Relaxed point defects in Al3InSb4 (I-42m)

Each is one defect in a periodic cell, named by the atoms that it adds and removes. Nearby atoms may have rearranged, and its site needn't be the most stable one. Unless it was free, the lattice is the bulk crystal's, which may come from another functional.

One interstitial H atom (Al18HIn6Sb24, charge +1), loosely relaxed in HSE06:
49
Lattice="3.1379 -9.4138 -6.2441 3.1379 9.4138 -6.2441 9.4138 -3.1379 6.2441" pbc="T T T"
Al 6.28 -3.117 -9.369
Al 9.451 -0.085 -9.252
Al 6.188 3.173 -9.247
Sb 4.595 -4.593 -7.879
Sb 7.888 -1.668 -7.783
Sb 4.603 1.613 -7.782
In 6.608 -5.948 -6.539
Al 3.136 -3.119 -6.193
Al 9.456 -3.123 -6.197
In 6.28 0.008 -6.196
In 12.553 0.002 -6.201
Al 9.42 3.137 -6.217
In 6.27 6.27 -6.21
H 5.538 -6.985 -5.156
Sb 14.178 -4.627 -4.608
Sb 4.645 -1.622 -4.591
Sb 10.93 -1.615 -4.58
Sb 7.93 1.631 -4.608
Sb 4.64 4.64 -4.597
Sb 7.97 -4.591 -4.531
Sb 4.438 -8.109 -4.38
Al 9.436 -6.308 -3.075
Al 6.251 -3.122 -3.074
Al 12.541 -3.143 -3.086
Al 3.113 -0.003 -3.112
Al 9.409 0 -3.081
Al 6.306 3.143 -3.125
Al 12.541 3.134 -3.105
Al 9.407 6.267 -3.103
Sb 11.02 -11.032 -1.599
Sb 7.783 -7.786 -1.573
Sb 4.769 -4.774 -1.572
Sb 11.042 -4.775 -1.573
Sb 1.513 -1.523 -1.598
Sb 7.777 -1.507 -1.573
Sb 4.823 1.46 -1.638
Sb 11.046 1.507 -1.586
Sb 7.78 4.771 -1.582
Al 12.508 6.24 -0.052
In 9.407 -3.143 0.031
Al 6.294 -0.005 0.049
Al 12.529 0.01 0.042
In 9.422 3.141 0.013
Sb 11.045 -7.776 1.642
Sb 7.778 -4.77 1.641
Sb 4.769 -1.511 1.637
Sb 11.036 -1.507 1.639
Sb 7.797 1.514 1.64
Al 9.403 -0.022 3.131

One interstitial H atom (Al18HIn6Sb24, atomic moments summing to 0.4 μB), relaxed in HSE06:
49
Lattice="3.1379 -9.4138 -6.2441 3.1379 9.4138 -6.2441 9.4138 -3.1379 6.2441" pbc="T T T"
Al 6.261 -3.151 -9.378
Al 9.493 -0.031 -9.26
Al 6.251 3.22 -9.255
Sb 4.624 -4.658 -7.867
Sb 7.893 -1.646 -7.85
Sb 4.633 1.62 -7.848
In 6.353 -6.197 -6.274
Al 3.143 -3.141 -6.25
Al 9.404 3.129 -6.253
Al 9.438 -3.12 -6.249
In 6.277 -0.001 -6.237
In 12.595 -0.026 -6.218
In 6.223 6.303 -6.219
H 3.925 -8.544 -5.613
Sb 14.157 -4.669 -4.643
Sb 7.957 -4.598 -4.619
Sb 4.643 -1.637 -4.632
Sb 10.928 -1.625 -4.625
Sb 7.905 1.632 -4.627
Sb 4.619 4.627 -4.63
Sb 5.026 -7.529 -4.214
Al 12.532 3.083 -3.182
Al 9.347 6.252 -3.194
Al 9.413 -6.281 -3.119
Al 6.272 -3.139 -3.121
Al 12.547 -3.146 -3.133
Al 3.115 -0.017 -3.139
Al 9.404 -0.008 -3.123
Al 6.258 3.125 -3.128
Sb 10.948 -11.062 -1.71
Sb 1.482 -1.579 -1.694
Sb 11.049 -4.775 -1.612
Sb 7.773 -1.509 -1.611
Sb 4.747 1.49 -1.625
Sb 11.032 1.497 -1.62
Sb 7.764 4.759 -1.623
Sb 7.838 -7.785 -1.549
Sb 4.765 -4.709 -1.546
Al 12.373 6.123 -0.225
In 9.402 -3.151 -0.007
Al 6.259 -0.004 -0.012
Al 12.531 -0.013 -0.01
In 9.388 3.118 -0.008
Sb 11.077 -7.805 1.605
Sb 7.766 -4.787 1.597
Sb 4.728 -1.486 1.593
Sb 11.031 -1.516 1.606
Sb 7.759 1.494 1.609
Al 9.391 -0.022 3.104

One interstitial H atom (Al18HIn6Sb24, charge -1), relaxed in HSE06:
49
Lattice="3.1379 -9.4138 -6.2441 3.1379 9.4138 -6.2441 9.4138 -3.1379 6.2441" pbc="T T T"
Al 6.292 -3.087 -9.351
Al 6.204 3.069 -9.343
Sb 4.695 -4.622 -7.852
Sb 7.875 -1.556 -7.839
Sb 4.468 1.778 -7.75
Al 9.378 -3.104 -6.263
In 6.157 0.072 -6.294
Al 9.383 3.095 -6.256
In 6.259 -6.312 -6.241
In 6.265 6.217 -6.227
Sb 7.925 -4.679 -4.651
Sb 4.669 -1.708 -4.659
Sb 4.599 -7.936 -4.649
Sb 14.168 -4.623 -4.644
Sb 10.921 -1.641 -4.646
Sb 7.86 1.607 -4.641
Sb 4.629 4.643 -4.57
Al 9.391 -0.022 -3.156
Al 12.54 3.095 -3.151
Al 6.268 -9.409 -3.147
Al 9.415 -6.32 -3.141
Al 6.281 -3.205 -3.141
Al 12.579 -3.093 -3.099
Al 3.178 -0.166 -3.08
Al 6.27 3.131 -3.114
Sb 11.189 -10.918 -1.787
Sb 11.062 -4.813 -1.665
Sb 7.745 4.843 -1.657
Sb 7.784 -7.809 -1.614
Sb 4.742 -4.817 -1.631
Sb 1.472 -1.577 -1.578
Sb 7.774 -1.55 -1.633
Sb 4.749 1.473 -1.632
Sb 10.957 1.538 -1.648
In 9.463 -9.506 -0.082
In 9.364 -3.265 -0.057
Al 12.527 -6.324 -0.015
Al 6.258 -0.031 -0.034
In 9.352 3.208 -0.041
Al 12.164 0.203 0.313
H 10.899 1.099 1.45
Sb 7.75 1.52 1.534
Sb 11.025 -7.832 1.591
Sb 7.73 -4.813 1.62
Sb 11.07 -1.816 1.61
Sb 4.765 -1.525 1.602
Al 9.837 0.278 2.653
Al 6.327 -3.08 3.146
Al 9.341 -3.107 6.166
